Relaxed structures from a DFT study of these cases:
- Zn (P63/mmc)
- pseudomorphic Zn on Ta(110)

They can include metastable forms and reference structures, such as a clean host or a free molecule. Learned potentials proposed many of the starting structures, and made any amorphous part.

Whole layers (Ta8Zn), relaxed in r2SCAN+rVV10 with the first 2 atoms held:
9
Lattice="2.8529 0 0 1.9019 2.6897 0 0 0 38.3" pbc="T T F"
Ta 0 0 2
Ta 0.951 1.345 4.329
Ta 1.902 2.689 6.643
Ta 0.952 1.344 8.976
Ta 1.906 2.686 11.302
Ta 0.956 1.34 13.642
Ta 1.904 2.688 15.976
Ta 0.952 1.343 18.239
Zn 2.846 0.004 20.377

Whole layers (Ta8Zn), relaxed in PBEsol with the first 2 atoms held:
9
Lattice="2.8418 0 0 1.8946 2.6793 0 0 0 38.1522" pbc="T T F"
Ta 0 0 1.992
Ta 0.947 1.34 4.313
Ta 0 0 6.615
Ta 0.947 1.34 8.938
Ta 0 0 11.252
Ta 0.947 1.339 13.581
Ta 1.895 2.679 15.903
Ta 0.948 1.339 18.155
Zn 2.841 0.001 20.301

Whole layers (Ta8Zn), relaxed in rev-vdW-DF2 with the first 2 atoms held:
9
Lattice="2.8583 0 0 1.9055 2.6948 0 0 0 38.3732" pbc="T T F"
Ta 0 0 2.004
Ta 0.953 1.347 4.338
Ta 1.906 2.694 6.654
Ta 0.953 1.347 8.989
Ta 1.907 2.695 11.317
Ta 0.953 1.347 13.66
Ta 1.908 2.694 15.995
Ta 0.953 1.347 18.257
Zn 2.851 0.005 20.444

Whole layers (Ta8Zn), relaxed in RPBE with the first 2 atoms held:
9
Lattice="2.8918 0 0 1.9279 2.7264 0 0 0 38.8232" pbc="T T F"
Ta 0 0 2.027
Ta 0.964 1.363 4.388
Ta 0 0 6.733
Ta 0.964 1.363 9.097
Ta 1.928 2.726 11.454
Ta 0.964 1.363 13.825
Ta 1.928 2.726 16.192
Ta 0.965 1.363 18.478
Zn 1.929 2.725 20.694

Whole layers (Ta8Zn2), relaxed in r2SCAN+rVV10 with the first 2 atoms held:
10
Lattice="2.8529 0 0 1.9019 2.6897 0 0 0 38.3" pbc="T T F"
Ta 0 0 2
Ta 0.951 1.345 4.329
Ta 2.851 0.001 6.642
Ta 3.8 1.347 8.976
Ta 2.848 0.003 11.302
Ta 3.796 1.349 13.642
Ta 2.845 0.004 15.964
Ta 3.797 1.348 18.238
Zn 1.931 2.667 20.414
Zn 3.294 1.704 22.417

Whole layers (Ta8Zn2), relaxed in PBEsol with the first 2 atoms held:
10
Lattice="2.8418 0 0 1.8946 2.6793 0 0 0 38.1522" pbc="T T F"
Ta 0 0 1.992
Ta 0.947 1.34 4.313
Ta 0.001 0 6.615
Ta 0.948 1.339 8.938
Ta 1.896 2.679 11.253
Ta 0.948 1.339 13.583
Ta 0 0 15.893
Ta 0.95 1.337 18.155
Zn 2.818 0.017 20.335
Zn 1.451 0.983 22.353

Whole layers (Ta8Zn2), relaxed in rev-vdW-DF2 with the first 2 atoms held:
10
Lattice="2.8583 0 0 1.9055 2.6948 0 0 0 38.3732" pbc="T T F"
Ta 0 0 2.004
Ta 0.953 1.347 4.338
Ta 1.906 2.695 6.654
Ta 0.953 1.347 8.99
Ta 0 0 11.319
Ta 0.953 1.347 13.662
Ta 0 0 15.986
Ta 0.953 1.347 18.258
Zn 1.915 2.688 20.469
Zn 1.555 0.92 22.595

Whole layers (Ta8Zn2), relaxed in RPBE with the first 2 atoms held:
10
Lattice="2.8918 0 0 1.9279 2.7264 0 0 0 38.8232" pbc="T T F"
Ta 0 0 2.027
Ta 0.964 1.363 4.388
Ta 1.929 2.726 6.733
Ta 0.965 1.363 9.098
Ta 1.929 2.726 11.457
Ta 0.966 1.362 13.827
Ta 1.93 2.725 16.185
Ta 0.967 1.361 18.478
Zn 1.939 2.719 20.731
Zn 1.577 0.928 22.933

Whole layers (Ta8Zn2), relaxed in r2SCAN+rVV10 with the first 2 atoms held:
10
Lattice="2.8529 0 0 1.9019 2.6897 0 0 0 38.3" pbc="T T F"
Ta 0 0 2
Ta 0.951 1.345 4.329
Ta 1.903 2.689 6.642
Ta 0.952 1.344 8.977
Ta 0.001 0 11.303
Ta 0.952 1.345 13.643
Ta 1.903 2.689 15.966
Ta 0.955 1.342 18.239
Zn 2.828 0.018 20.416
Zn 1.457 0.987 22.419

Whole layers (Ta8Zn3), relaxed in r2SCAN+rVV10 with the first 2 atoms held:
11
Lattice="2.8529 0 0 1.9019 2.6897 0 0 0 38.3" pbc="T T F"
Ta 0 0 2
Ta 0.951 1.345 4.329
Ta 1.902 2.689 6.641
Ta 0.951 1.345 8.976
Ta 2.852 0.001 11.302
Ta 3.803 1.345 13.642
Ta 2.851 0.001 15.962
Ta 3.802 1.345 18.24
Zn 2.724 0.091 20.439
Zn 1.362 1.054 22.438
Zn 2.895 1.985 24.488

Whole layers (Ta8Zn3), relaxed in PBEsol with the first 2 atoms held:
11
Lattice="2.8418 0 0 1.8946 2.6793 0 0 0 38.1522" pbc="T T F"
Ta 0 0 1.992
Ta 0.947 1.34 4.313
Ta 1.895 2.678 6.615
Ta 0.95 1.338 8.937
Ta 1.897 2.677 11.252
Ta 0.951 1.337 13.583
Ta 1.898 2.676 15.89
Ta 0.952 1.337 18.156
Zn 2.724 0.083 20.348
Zn 1.333 1.067 22.336
Zn 2.679 0.114 24.366

Whole layers (Ta8Zn3), relaxed in rev-vdW-DF2 with the first 2 atoms held:
11
Lattice="2.8583 0 0 1.9055 2.6948 0 0 0 38.3732" pbc="T T F"
Ta 0 0 2.004
Ta 0.953 1.347 4.338
Ta 1.906 2.694 6.653
Ta 0.954 1.347 8.99
Ta 1.908 2.693 11.319
Ta 0.956 1.345 13.663
Ta 1.907 2.694 15.985
Ta 0.955 1.345 18.262
Zn 2.72 0.097 20.483
Zn 1.348 1.068 22.535
Zn 2.649 0.149 24.673

Whole layers (Ta8Zn3), relaxed in RPBE with the first 2 atoms held:
11
Lattice="2.8918 0 0 1.9279 2.7264 0 0 0 38.8232" pbc="T T F"
Ta 0 0 2.027
Ta 0.964 1.363 4.388
Ta 0 0 6.732
Ta 3.855 1.363 9.098
Ta 2.892 0 11.456
Ta 0.964 1.363 13.827
Ta 2.89 0.002 16.182
Ta 3.853 1.365 18.481
Zn 2.746 0.103 20.743
Zn 1.364 1.081 22.867
Zn 2.679 0.152 25.084

Whole layers (Ta8Zn3), relaxed in r2SCAN+rVV10 with the first 2 atoms held:
11
Lattice="2.8529 0 0 1.9019 2.6897 0 0 0 38.3" pbc="T T F"
Ta 0 0 2
Ta 0.951 1.345 4.329
Ta 1.903 2.689 6.641
Ta 0.953 1.344 8.976
Ta 1.903 2.689 11.303
Ta 0.953 1.344 13.642
Ta 1.904 2.689 15.963
Ta 0.955 1.342 18.241
Zn 2.779 0.052 20.432
Zn 1.382 1.041 22.41
Zn 2.727 0.088 24.425

Whole layers (Ta8Zn, net moment 0.5 μB), relaxed in r2SCAN+rVV10 with the first 2 atoms held:
9
Lattice="2.8529 0 0 1.9019 2.6897 0 0 0 38.3" pbc="T T F"
Ta 0 0 2
Ta 0.951 1.345 4.329
Ta 1.903 2.689 6.643
Ta 3.802 1.346 8.978
Ta 2.848 0.003 11.313
Ta 0.952 1.344 13.64
Ta 1.925 2.673 15.918
Zn 1.055 1.271 18.123
Ta 2.447 2.305 20.326

Whole layers (Ta8Zn, net moment 0.2 μB), relaxed in PBEsol with the first 2 atoms held:
9
Lattice="2.8418 0 0 1.8946 2.6793 0 0 0 38.1522" pbc="T T F"
Ta 0 0 1.992
Ta 0.947 1.34 4.313
Ta 2.841 0.001 6.617
Ta 3.787 1.341 8.939
Ta 2.838 0.002 11.262
Ta 3.785 1.342 13.579
Ta 1.911 2.668 15.846
Zn 1.058 1.261 18.041
Ta 2.443 2.292 20.228

Whole layers (Ta8Zn), relaxed in rev-vdW-DF2 with the first 2 atoms held:
9
Lattice="2.8583 0 0 1.9055 2.6948 0 0 0 38.3732" pbc="T T F"
Ta 0 0 2.004
Ta 0.953 1.347 4.338
Ta 1.906 2.694 6.656
Ta 3.81 1.348 8.992
Ta 2.853 0.003 11.33
Ta 3.81 1.348 13.661
Ta 1.926 2.68 15.94
Zn 1.074 1.262 18.161
Ta 2.479 2.29 20.373

Whole layers (Ta8Zn, net moment 0.4 μB), relaxed in RPBE with the first 2 atoms held:
9
Lattice="2.8918 0 0 1.9279 2.7264 0 0 0 38.8232" pbc="T T F"
Ta 0 0 2.027
Ta 0.964 1.363 4.388
Ta 0 0 6.734
Ta 3.852 1.367 9.1
Ta 2.882 0.008 11.466
Ta 3.851 1.37 13.827
Ta 1.945 2.718 16.129
Zn 1.097 1.273 18.401
Ta 2.514 2.317 20.657
